Computed properties of FrPtS3 (P63/mmc)

FrPtS3 was modelled from FrPtO3 (P63/mmc; itself a constructed crystal) by replacing O by S.

We optimised the atoms and lattice with plane-wave PBEsol in our DFT code, keeping the symmetry. For comparison we relaxed it with the hybrid HSE06 (our DFT code), the machine-learned potential PET-MAD-S 1.6 and r2SCAN (our DFT code).

Computing times, on virtual CPUs of a shared Intel Xeon server
Method | k-points | One run
PBEsol (our DFT code) | 6×6×6 | 1.8 min on 2 CPUs
r2SCAN (our DFT code) | 6×6×6 | 2.1 min on 1 CPU
HSE06 (our DFT code) | 6×6×6 | 2.1 min on 12 CPUs
PET-MAD-S 1.6 | n/a | under 1 s on 1 CPU
One run is the wall time to compute the 10-atom cell from scratch, at fixed geometry with those k-points, plus any analysis of its bands, orbitals and charges, which differs between methods.

The formation energy's elemental references include the S8 molecule. HSE06 tends to make a metal's bands too wide and its moments too large, so a GGA is often nearer to measurement. The density of states is a broadened average over interpolated bands, and can be 20% or more from the value at the Fermi level itself.

The crystal is hexagonal (P63/mmc). Its primitive cell in POSCAR format:
FrPtS3
1.0
-7.0699 0 0
3.5349 -6.1227 0
0 0 6.2147
S Pt Fr
6 2 2
Direct
0.8539 0.7079 0.25
0.1461 0.2921 0.75
0.1461 0.8539 0.75
0.8539 0.1461 0.25
0.2921 0.1461 0.25
0.7079 0.8539 0.75
0 0 0
0 0 0.5
0.3333 0.6667 0.25
0.6667 0.3333 0.75

Property | PBEsol | HSE06 | PET-MAD-S 1.6 | r2SCAN
Formation energy (eV/atom) | −0.485 | −0.427 | n/a | −0.569
Volume per atom (Å³) | 26.90 | 30.25 | 29.13 | 28.86
Bulk modulus (GPa) | 17 | n/a | 23 | 17
Density of states within 0.4 eV of E_F (states/eV per atom) | 0.93 | 0.94 | n/a | 0.98
Shear modulus (GPa) | 6 | n/a | 8 | 8

It has no band gap in PBEsol, and the states at the Fermi level are mainly S p. It has none in HSE06 either. The hybrid HSE06 in the program VASP has no result, as it failed a test of convergence.

At 0 K, PBEsol finds no imaginary vibration at the zone centre.